Relaxed structures: Pnnm OsP2(010) on Fd-3m Si(111)

6 cells of OsP2(010) on 7 of Si(111), with [103] along [2-31]; the film is strained by +0.1% and −0.1% in the plane and +0.1% along its normal. The learned potential PET-MAD placed the film on the substrate, for up to three pairs of terminations. DFT then relaxed up to 6 Å on each side of the interface, with the rest of the substrate held and the rest of the film rigid, and the same atoms of each slab alone.

The interface (7 H, 48 Os, 96 P and 112 Si atoms), relaxed in r2SCAN+rVV10:
263
Lattice="-1.9202 9.9774 0 -7.6806 -6.6516 0 0 0 61.44" pbc="T T F"
H -5.749 -3.32 6.629
H -7.669 0.006 6.629
H -3.829 0.006 6.629
H -9.589 3.332 6.629
H -5.749 3.332 6.629
H -1.909 3.332 6.629
H -3.829 6.657 6.629
Si -5.752 -3.322 8.123
Si -7.672 0.004 8.123
Si -3.832 0.004 8.123
Si -9.592 3.33 8.123
Si -5.752 3.33 8.123
Si -1.911 3.33 8.123
Si -3.832 6.655 8.123
Si -7.673 -2.215 8.879
Si -3.833 -2.215 8.879
Si -5.753 1.111 8.879
Si -1.913 1.111 8.879
Si -7.673 4.437 8.879
Si -3.833 4.437 8.879
Si -1.912 7.763 8.879
Si -7.671 -2.214 11.228
Si -3.831 -2.214 11.228
Si -5.751 1.112 11.228
Si -1.911 1.112 11.228
Si -7.671 4.438 11.228
Si -3.831 4.438 11.228
Si -1.911 7.764 11.228
Si -7.671 -4.431 12.007
Si -5.751 -1.106 12.007
Si -1.911 -1.106 12.007
Si -7.671 2.22 12.007
Si -3.831 2.22 12.007
Si -5.751 5.546 12.007
Si -1.91 5.546 12.007
Si -7.681 -4.434 14.354
Si -5.76 -1.109 14.354
Si -1.92 -1.109 14.354
Si -7.681 2.217 14.354
Si -3.84 2.217 14.354
Si -5.76 5.543 14.354
Si -1.92 5.543 14.354
Si -5.76 -3.326 15.138
Si -7.681 0 15.138
Si -3.84 0 15.138
Si 0 0 15.138
Si -5.76 3.326 15.138
Si -1.92 3.326 15.138
Si -3.84 6.652 15.138
Si -5.76 -3.326 17.489
Si -7.681 0 17.489
Si -3.84 0 17.489
Si 0 0 17.489
Si -5.76 3.326 17.489
Si -1.92 3.326 17.489
Si -3.84 6.652 17.489
Si -7.681 -2.217 18.273
Si -3.84 -2.217 18.273
Si -5.76 1.109 18.273
Si -1.92 1.109 18.273
Si -7.681 4.434 18.273
Si -3.84 4.434 18.273
Si -1.92 7.76 18.273
Si -7.681 -2.217 20.625
Si -3.84 -2.217 20.625
Si -5.76 1.109 20.625
Si -1.92 1.109 20.625
Si -7.681 4.434 20.625
Si -3.84 4.434 20.625
Si -1.92 7.76 20.625
Si -7.681 -4.434 21.409
Si -5.76 -1.109 21.409
Si -1.92 -1.109 21.409
Si -7.681 2.217 21.409
Si -3.84 2.217 21.409
Si -5.76 5.543 21.409
Si -1.92 5.543 21.409
Si -7.681 -4.434 23.761
Si -5.76 -1.109 23.761
Si -1.92 -1.109 23.761
Si -7.681 2.217 23.761
Si -3.84 2.217 23.761
Si -5.76 5.543 23.761
Si -1.92 5.543 23.761
Si -5.76 -3.326 24.545
Si -7.681 0 24.545
Si -3.84 0 24.545
Si 0 0 24.545
Si -5.76 3.326 24.545
Si -1.92 3.326 24.545
Si -3.84 6.652 24.545
Si -5.716 -3.294 26.861
Si -7.636 0.025 26.89
Si -3.87 -0.003 26.905
Si -5.75 3.274 26.896
Si -1.97 3.337 26.897
Si -1.921 9.95 26.885
Si -3.847 6.642 26.952
Si -7.678 -2.22 27.527
Si -7.666 4.45 27.53
Si -1.924 1.099 27.602
Si -1.879 7.728 27.713
Si -3.831 -2.19 27.772
Si -5.749 1.094 27.82
Si -3.902 4.418 27.777
Si -7.66 -2.207 29.82
Si -7.61 4.588 29.821
Si -1.901 1.076 29.919
Si -1.856 7.773 30.106
Si -3.867 -2.095 30.184
Si -4.018 4.388 30.187
Si -5.725 1.09 30.341
Si -7.682 -4.423 30.539
Si -1.953 5.406 30.627
Si -7.64 2.449 30.736
Si -1.776 -1.029 30.939
Si -3.657 2.147 30.993
Si -5.949 -1.204 31.104
Si -5.916 5.69 31.06
P -7.324 -4.126 32.76
P -3.591 -0.806 32.808
P -5.527 1.394 32.84
P -7.358 3.471 32.845
P -1.542 4.808 32.788
P -3.546 6.877 32.794
Os -5.07 -4.255 33.432
Os -6.969 -1.881 33.459
Os -1.338 -0.867 33.485
Os -3.297 1.426 33.478
Os -8.977 0.299 33.623
Os -5.126 3.602 33.601
P -0.978 1.399 34.159
P -2.85 3.626 34.203
P -4.761 -1.976 34.251
P -6.722 0.302 34.304
P -8.697 2.523 34.282
P -4.771 5.836 34.28
P -5.736 -4.674 35.637
P -7.627 -2.463 35.643
P -1.889 -1.342 35.677
P -3.8 0.858 35.669
P -5.718 3.087 35.695
P -1.884 6.422 35.706
Os -7.987 -4.685 36.405
Os -4.14 -1.384 36.446
Os -7.996 3.086 36.438
Os -2.197 4.179 36.411
Os -6.056 0.845 36.452
Os -4.149 6.394 36.454
P -4.483 -3.605 37.174
P -6.391 -1.387 37.178
P -0.642 -0.257 37.184
P -8.302 0.858 37.195
P -2.551 1.951 37.172
P -4.452 4.173 37.185
P -7.358 -4.147 38.631
P -3.518 -0.822 38.631
P -5.438 1.396 38.631
P -7.358 3.613 38.631
P -1.597 4.721 38.631
P -3.518 6.939 38.631
Os -5.098 -4.14 39.381
Os -7.019 -1.923 39.381
Os -1.258 -0.814 39.381
Os -8.939 0.295 39.381
Os -3.178 1.403 39.381
Os -5.098 3.621 39.381
P -4.761 -1.911 40.132
P -6.681 0.306 40.132
P -0.921 1.414 40.132
P -8.601 2.523 40.132
P -2.841 3.632 40.132
P -4.761 5.849 40.132
P -5.723 -4.682 41.582
P -7.644 -2.465 41.582
P -1.883 -1.356 41.582
P -3.803 0.861 41.582
P -5.723 3.078 41.582
P -1.883 6.404 41.582
Os -7.977 -4.696 42.333
Os -4.137 -1.37 42.333
Os -6.057 0.847 42.333
Os -7.977 3.065 42.333
Os -2.217 4.173 42.333
Os -4.137 6.39 42.333
P -4.475 -3.598 43.083
P -6.395 -1.381 43.083
P -0.635 -0.272 43.083
P -8.315 0.837 43.083
P -2.555 1.945 43.083
P -4.475 4.162 43.083
P -7.358 -4.147 44.534
P -3.518 -0.822 44.534
P -5.438 1.396 44.534
P -7.358 3.613 44.534
P -1.597 4.721 44.534
P -3.518 6.939 44.534
Os -5.098 -4.14 45.285
Os -7.019 -1.923 45.285
Os -1.258 -0.814 45.285
Os -8.939 0.295 45.285
Os -3.178 1.403 45.285
Os -5.098 3.621 45.285
P -4.761 -1.911 46.035
P -6.681 0.306 46.035
P -0.921 1.414 46.035
P -8.601 2.523 46.035
P -2.841 3.632 46.035
P -4.761 5.849 46.035
P -5.723 -4.682 47.486
P -7.644 -2.465 47.486
P -1.883 -1.356 47.486
P -3.803 0.861 47.486
P -5.723 3.078 47.486
P -1.883 6.404 47.486
Os -7.977 -4.696 48.236
Os -4.137 -1.37 48.236
Os -6.057 0.847 48.236
Os -7.977 3.065 48.236
Os -2.217 4.173 48.236
Os -4.137 6.39 48.236
P -4.475 -3.598 48.987
P -6.395 -1.381 48.987
P -0.635 -0.272 48.987
P -8.315 0.837 48.987
P -2.555 1.945 48.987
P -4.475 4.162 48.987
P -7.339 -4.14 50.436
P -3.499 -0.814 50.436
P -5.419 1.403 50.436
P -7.339 3.621 50.436
P -1.578 4.729 50.436
P -3.499 6.946 50.436
Os -5.103 -4.141 51.172
Os -7.023 -1.924 51.172
Os -1.262 -0.815 51.172
Os -8.943 0.293 51.172
Os -3.183 1.402 51.172
Os -5.103 3.619 51.172
P -4.762 -1.91 51.931
P -6.682 0.307 51.931
P -0.922 1.416 51.931
P -8.602 2.525 51.931
P -2.842 3.633 51.931
P -4.762 5.851 51.931
P -5.763 -4.71 53.39
P -7.683 -2.493 53.39
P -1.922 -1.384 53.39
P -3.842 0.833 53.39
P -5.763 3.051 53.39
P -1.922 6.376 53.39
Os -8.032 -4.736 54.02
Os -4.192 -1.41 54.02
Os -6.112 0.807 54.02
Os -8.032 3.024 54.02
Os -2.272 4.133 54.02
Os -4.192 6.35 54.02
P -4.487 -3.607 54.88
P -6.407 -1.389 54.88
P -0.646 -0.281 54.88
P -8.327 0.828 54.88
P -2.566 1.936 54.88
P -4.487 4.154 54.88

The strained slab of Pnnm OsP2(010) alone (48 Os and 96 P atoms), relaxed in r2SCAN+rVV10:
144
Lattice="-1.9202 9.9774 0 -7.6806 -6.6516 0 0 0 35.84" pbc="T T F"
P -7.356 -4.142 6.792
P -3.516 -0.816 6.792
P -5.436 1.401 6.792
P -7.356 3.618 6.792
P -1.595 4.727 6.792
P -3.516 6.944 6.792
Os -5.142 -4.166 7.724
Os -7.062 -1.949 7.724
Os -1.302 -0.84 7.724
Os -8.982 0.269 7.724
Os -3.222 1.377 7.724
Os -5.142 3.594 7.724
P -4.758 -1.894 8.321
P -6.678 0.323 8.321
P -0.917 1.432 8.321
P -8.598 2.54 8.321
P -2.837 3.649 8.321
P -4.758 5.866 8.321
P -5.708 -4.658 9.799
P -7.628 -2.441 9.799
P -1.868 -1.332 9.799
P -3.788 0.885 9.799
P -5.708 3.102 9.799
P -1.868 6.428 9.799
Os -7.963 -4.669 10.548
Os -4.123 -1.343 10.548
Os -6.043 0.874 10.548
Os -7.963 3.091 10.548
Os -2.203 4.2 10.548
Os -4.123 6.417 10.548
P -4.447 -3.565 11.296
P -6.367 -1.347 11.296
P -0.607 -0.239 11.296
P -8.288 0.87 11.296
P -2.527 1.978 11.296
P -4.447 4.196 11.296
P -7.345 -4.13 12.741
P -3.505 -0.804 12.741
P -5.425 1.413 12.741
P -7.345 3.631 12.741
P -1.584 4.739 12.741
P -3.505 6.956 12.741
Os -5.085 -4.122 13.492
Os -7.006 -1.905 13.492
Os -1.245 -0.796 13.492
Os -8.926 0.312 13.492
Os -3.165 1.421 13.492
Os -5.085 3.638 13.492
P -4.748 -1.894 14.243
P -6.668 0.323 14.243
P -0.908 1.432 14.243
P -8.588 2.541 14.243
P -2.828 3.649 14.243
P -4.748 5.866 14.243
P -5.71 -4.665 15.693
P -7.63 -2.447 15.693
P -1.87 -1.339 15.693
P -3.79 0.878 15.693
P -5.71 3.096 15.693
P -1.87 6.421 15.693
Os -7.964 -4.678 16.444
Os -4.124 -1.352 16.444
Os -6.044 0.865 16.444
Os -7.964 3.082 16.444
Os -2.204 4.191 16.444
Os -4.124 6.408 16.444
P -4.462 -3.58 17.194
P -6.382 -1.363 17.194
P -0.622 -0.255 17.194
P -8.302 0.854 17.194
P -2.542 1.963 17.194
P -4.462 4.18 17.194
P -7.345 -4.13 18.645
P -3.505 -0.804 18.645
P -5.425 1.413 18.645
P -7.345 3.631 18.645
P -1.584 4.739 18.645
P -3.505 6.956 18.645
Os -5.085 -4.122 19.396
Os -7.006 -1.905 19.396
Os -1.245 -0.796 19.396
Os -8.926 0.312 19.396
Os -3.165 1.421 19.396
Os -5.085 3.638 19.396
P -4.748 -1.894 20.146
P -6.668 0.323 20.146
P -0.908 1.432 20.146
P -8.588 2.541 20.146
P -2.828 3.649 20.146
P -4.748 5.866 20.146
P -5.71 -4.665 21.596
P -7.63 -2.447 21.596
P -1.87 -1.339 21.596
P -3.79 0.878 21.596
P -5.71 3.096 21.596
P -1.87 6.421 21.596
Os -7.964 -4.678 22.347
Os -4.124 -1.352 22.347
Os -6.044 0.865 22.347
Os -7.964 3.082 22.347
Os -2.204 4.191 22.347
Os -4.124 6.408 22.347
P -4.462 -3.58 23.098
P -6.382 -1.363 23.098
P -0.622 -0.255 23.098
P -8.302 0.854 23.098
P -2.542 1.963 23.098
P -4.462 4.18 23.098
P -7.326 -4.122 24.547
P -3.486 -0.796 24.547
P -5.406 1.421 24.547
P -7.326 3.638 24.547
P -1.565 4.747 24.547
P -3.486 6.964 24.547
Os -5.09 -4.123 25.283
Os -7.01 -1.906 25.283
Os -1.249 -0.798 25.283
Os -8.93 0.311 25.283
Os -3.17 1.42 25.283
Os -5.09 3.637 25.283
P -4.749 -1.892 26.042
P -6.669 0.325 26.042
P -0.909 1.434 26.042
P -8.589 2.542 26.042
P -2.829 3.651 26.042
P -4.749 5.868 26.042
P -5.75 -4.692 27.5
P -7.67 -2.475 27.5
P -1.909 -1.366 27.5
P -3.829 0.851 27.5
P -5.749 3.068 27.5
P -1.909 6.394 27.5
Os -8.019 -4.718 28.131
Os -4.179 -1.393 28.131
Os -6.099 0.825 28.131
Os -8.019 3.042 28.131
Os -2.259 4.15 28.131
Os -4.179 6.368 28.131
P -4.474 -3.589 28.991
P -6.394 -1.372 28.991
P -0.633 -0.263 28.991
P -8.314 0.845 28.991
P -2.554 1.954 28.991
P -4.474 4.171 28.991
